Relaxed crystal structures

AlP (P63mc), relaxed in HSE06+D3:
{"group": "P6_3mc", "cell": {"a": 3.826, "c": 6.278}, "sites": [["Al", "2b", "1/3", "2/3", 0], ["P", "2b", "1/3", "2/3", 0.3749]]}

Cu2Al2SeS3 (C2), relaxed in HSE06+D3:
{"group": "C2", "cell": {"a": 11.741, "b": 5.326, "c": 5.337, "beta": 116.64}, "sites": [["Cu", "4c", 0.8678, 0.995, 0.1325], ["Al", "4c", 0.8728, 0.5148, 0.6169], ["Se", "2a", 0, 0.2582, 0], ["S", "2b", 0, 0.7501, 0.5], ["S", "4c", 0.7498, 0.2606, 0.2613]]}

CuAlS2 (Pmc21), relaxed in HSE06+D3:
{"group": "Pmc2_1", "cell": {"a": 3.649, "b": 6.43, "c": 6.116}, "sites": [["Cu", "2a", 0, 0.3265, 0], ["Al", "2b", 0.5, 0.8376, -0.0129], ["S", "2a", 0, 0.3356, 0.3714], ["S", "2b", 0.5, 0.8395, 0.3544]]}

CuAlS2 (P-4m2), relaxed in HSE06+D3:
{"group": "P-4m2", "cell": {"a": 3.672, "c": 5.31}, "sites": [["Cu", "1a", 0, 0, 0], ["Al", "1c", 0.5, 0.5, 0.5], ["S", "2g", 0, 0.5, 0.2551]]}

Cu2Al2SeS3 (Pm), relaxed in HSE06+D3:
{"group": "Pm", "cell": {"a": 6.528, "b": 3.679, "c": 6.213, "beta": 89.63}, "sites": [["Cu", "1a", 0.3265, 0, 0], ["Cu", "1a", 0.6562, 0, 0.511], ["Al", "1b", 0.8393, 0.5, 0.9743], ["Al", "1b", 0.1718, 0.5, 0.4901], ["S", "1a", 0.3359, 0, 0.3687], ["S", "1a", 0.663, 0, 0.8731], ["Se", "1b", 0.8382, 0.5, 0.3545], ["S", "1b", 0.1634, 0.5, 0.8529]]}

Cu2Al2SeS3 (Cmm2), relaxed in HSE06+D3:
{"group": "Cmm2", "cell": {"a": 7.472, "b": 7.387, "c": 5.391}, "sites": [["Cu", "4e", 0, 0.2669, 0], ["Al", "4d", 0.253, 0, 0.5185], ["Se", "2a", 0, 0, 0.2561], ["S", "2b", 0, 0.5, 0.278], ["S", "4c", 0.25, 0.25, 0.7594]]}
